Relaxed surfaces of Hg2Zr3Os2 (P4/mmm)

Miller indices refer to the conventional cell with roughly a = 3.2 Å, c = 26.5 Å. A slab's termination, or an adsorbate's site, needn't be the most stable one. Unless it was free, the lattice is the bulk crystal's, which may come from another functional.

A (001) slab (4 Hg, 4 Os and 6 Zr atoms), relaxed in r2SCAN with the first 10 atoms held:
14
Lattice="3.2238 0 0 0 3.2238 0 0 0 39.0931" pbc="T T F"
Zr 1.612 1.612 11.883
Os 0 0 13.529
Zr 1.612 1.612 15.209
Os 0 0 16.882
Zr 1.612 1.612 18.523
Hg 0 0 20.643
Zr 1.612 1.612 22.764
Os 0 0 24.405
Zr 1.612 1.612 26.078
Os 0 0 27.758
Hg 1.612 1.612 7.237
Hg 0 0 9.723
Zr 1.612 1.612 29.406
Hg 0 0 31.494

A (001) slab with H added as an adsorbate (1 H, 16 Hg, 16 Os and 24 Zr atoms), relaxed in r2SCAN with the first 48 atoms held:
57
Lattice="6.4477 0 0 0 6.4477 0 0 0 39.0931" pbc="T T F"
Hg 1.612 1.612 5.987
Hg 4.836 1.612 5.987
Hg 1.612 4.836 5.987
Hg 4.836 4.836 5.987
Hg 0 0 8.473
Hg 3.224 0 8.473
Hg 0 3.224 8.473
Hg 3.224 3.224 8.473
Zr 1.612 1.612 10.633
Zr 4.836 1.612 10.633
Zr 1.612 4.836 10.633
Zr 4.836 4.836 10.633
Os 0 0 12.279
Os 3.224 0 12.279
Os 0 3.224 12.279
Os 3.224 3.224 12.279
Zr 1.612 1.612 13.959
Zr 4.836 1.612 13.959
Zr 1.612 4.836 13.959
Zr 4.836 4.836 13.959
Os 0 0 15.632
Os 3.224 0 15.632
Os 0 3.224 15.632
Os 3.224 3.224 15.632
Zr 1.612 1.612 17.273
Zr 4.836 1.612 17.273
Zr 1.612 4.836 17.273
Zr 4.836 4.836 17.273
Hg 0 0 19.393
Hg 3.224 0 19.393
Hg 0 3.224 19.393
Hg 3.224 3.224 19.393
Zr 1.612 1.612 21.514
Zr 4.836 1.612 21.514
Zr 1.612 4.836 21.514
Zr 4.836 4.836 21.514
Os 0 0 23.155
Os 3.224 0 23.155
Os 0 3.224 23.155
Os 3.224 3.224 23.155
Zr 1.612 1.612 24.828
Zr 4.836 1.612 24.828
Zr 1.612 4.836 24.828
Zr 4.836 4.836 24.828
Os 0 0 26.508
Os 3.224 0 26.508
Os 0 3.224 26.508
Os 3.224 3.224 26.508
Zr 1.612 1.612 28.103
Zr 1.612 4.836 28.103
Zr 4.836 1.559 28.207
Zr 4.836 4.889 28.207
Hg 0.004 3.224 30.234
Hg 3.219 3.224 30.234
Hg 0.03 0 30.376
Hg 3.194 0 30.376
H 1.612 0 31.51

A (001) slab with H added as an adsorbate (1 H, 16 Hg, 16 Os and 24 Zr atoms), relaxed in r2SCAN with the first 48 atoms held:
57
Lattice="6.4477 0 0 0 6.4477 0 0 0 39.0931" pbc="T T F"
Hg 0 0 6.349
Hg 3.224 0 6.349
Hg 0 3.224 6.349
Hg 3.224 3.224 6.349
Zr 1.612 1.612 8.438
Zr 4.836 1.612 8.438
Zr 1.612 4.836 8.438
Zr 4.836 4.836 8.438
Os 0 0 10.085
Os 3.224 0 10.085
Os 0 3.224 10.085
Os 3.224 3.224 10.085
Zr 1.612 1.612 11.765
Zr 4.836 1.612 11.765
Zr 1.612 4.836 11.765
Zr 4.836 4.836 11.765
Os 0 0 13.438
Os 3.224 0 13.438
Os 0 3.224 13.438
Os 3.224 3.224 13.438
Zr 1.612 1.612 15.079
Zr 4.836 1.612 15.079
Zr 1.612 4.836 15.079
Zr 4.836 4.836 15.079
Hg 0 0 17.2
Hg 3.224 0 17.2
Hg 0 3.224 17.2
Hg 3.224 3.224 17.2
Zr 1.612 1.612 19.321
Zr 4.836 1.612 19.321
Zr 1.612 4.836 19.321
Zr 4.836 4.836 19.321
Os 0 0 20.961
Os 3.224 0 20.961
Os 0 3.224 20.961
Os 3.224 3.224 20.961
Zr 1.612 1.612 22.634
Zr 4.836 1.612 22.634
Zr 1.612 4.836 22.634
Zr 4.836 4.836 22.634
Os 0 0 24.314
Os 3.224 0 24.314
Os 0 3.224 24.314
Os 3.224 3.224 24.314
Zr 1.612 1.612 25.96
Zr 4.836 1.612 25.96
Zr 1.612 4.836 25.96
Zr 4.836 4.836 25.96
Hg 3.24 0.074 28.146
Hg 0.074 3.24 28.146
Hg 6.445 6.445 28.093
Hg 3.286 3.286 28.203
Hg 2.256 2.256 30.577
Hg 5.461 3.113 30.934
Hg 3.113 5.461 30.934
Hg 6.286 6.286 31.026
H 1.879 1.879 32.19

A (001) slab with H added as an adsorbate (1 H, 16 Hg, 16 Os and 24 Zr atoms), relaxed in r2SCAN with the first 48 atoms held:
57
Lattice="6.4477 0 0 0 6.4477 0 0 0 39.0931" pbc="T T F"
Hg 1.612 1.612 5.987
Hg 4.836 1.612 5.987
Hg 1.612 4.836 5.987
Hg 4.836 4.836 5.987
Hg 0 0 8.473
Hg 3.224 0 8.473
Hg 0 3.224 8.473
Hg 3.224 3.224 8.473
Zr 1.612 1.612 10.633
Zr 4.836 1.612 10.633
Zr 1.612 4.836 10.633
Zr 4.836 4.836 10.633
Os 0 0 12.279
Os 3.224 0 12.279
Os 0 3.224 12.279
Os 3.224 3.224 12.279
Zr 1.612 1.612 13.959
Zr 4.836 1.612 13.959
Zr 1.612 4.836 13.959
Zr 4.836 4.836 13.959
Os 0 0 15.632
Os 3.224 0 15.632
Os 0 3.224 15.632
Os 3.224 3.224 15.632
Zr 1.612 1.612 17.273
Zr 4.836 1.612 17.273
Zr 1.612 4.836 17.273
Zr 4.836 4.836 17.273
Hg 0 0 19.393
Hg 3.224 0 19.393
Hg 0 3.224 19.393
Hg 3.224 3.224 19.393
Zr 1.612 1.612 21.514
Zr 4.836 1.612 21.514
Zr 1.612 4.836 21.514
Zr 4.836 4.836 21.514
Os 0 0 23.155
Os 3.224 0 23.155
Os 0 3.224 23.155
Os 3.224 3.224 23.155
Zr 1.612 1.612 24.828
Zr 4.836 1.612 24.828
Zr 1.612 4.836 24.828
Zr 4.836 4.836 24.828
Os 0 0 26.508
Os 3.224 0 26.508
Os 0 3.224 26.508
Os 3.224 3.224 26.508
Zr 1.583 1.583 28.159
Zr 4.862 1.586 28.159
Zr 1.586 4.862 28.159
Zr 4.864 4.864 28.158
Hg 3.226 0 30.28
Hg 0 3.226 30.28
Hg 3.225 3.225 30.251
Hg 0.002 0.002 30.598
H 6.446 6.446 32.304

A (001) slab (16 Hg, 16 Os and 24 Zr atoms), relaxed in r2SCAN with the first 48 atoms held:
56
Lattice="6.4477 0 0 0 6.4477 0 0 0 39.0931" pbc="T T F"
Hg 1.612 1.612 5.987
Hg 4.836 1.612 5.987
Hg 1.612 4.836 5.987
Hg 4.836 4.836 5.987
Hg 0 0 8.473
Hg 3.224 0 8.473
Hg 0 3.224 8.473
Hg 3.224 3.224 8.473
Zr 1.612 1.612 10.633
Zr 4.836 1.612 10.633
Zr 1.612 4.836 10.633
Zr 4.836 4.836 10.633
Os 0 0 12.279
Os 3.224 0 12.279
Os 0 3.224 12.279
Os 3.224 3.224 12.279
Zr 1.612 1.612 13.959
Zr 4.836 1.612 13.959
Zr 1.612 4.836 13.959
Zr 4.836 4.836 13.959
Os 0 0 15.632
Os 3.224 0 15.632
Os 0 3.224 15.632
Os 3.224 3.224 15.632
Zr 1.612 1.612 17.273
Zr 4.836 1.612 17.273
Zr 1.612 4.836 17.273
Zr 4.836 4.836 17.273
Hg 0 0 19.393
Hg 3.224 0 19.393
Hg 0 3.224 19.393
Hg 3.224 3.224 19.393
Zr 1.612 1.612 21.514
Zr 4.836 1.612 21.514
Zr 1.612 4.836 21.514
Zr 4.836 4.836 21.514
Os 0 0 23.155
Os 3.224 0 23.155
Os 0 3.224 23.155
Os 3.224 3.224 23.155
Zr 1.612 1.612 24.828
Zr 4.836 1.612 24.828
Zr 1.612 4.836 24.828
Zr 4.836 4.836 24.828
Os 0 0 26.508
Os 3.224 0 26.508
Os 0 3.224 26.508
Os 3.224 3.224 26.508
Zr 1.61 1.61 28.157
Zr 4.838 1.61 28.157
Zr 1.61 4.838 28.157
Zr 4.838 4.838 28.157
Hg 3.225 3.225 30.247
Hg 6.447 3.224 30.254
Hg 3.224 6.447 30.254
Hg 6.447 6.447 30.26
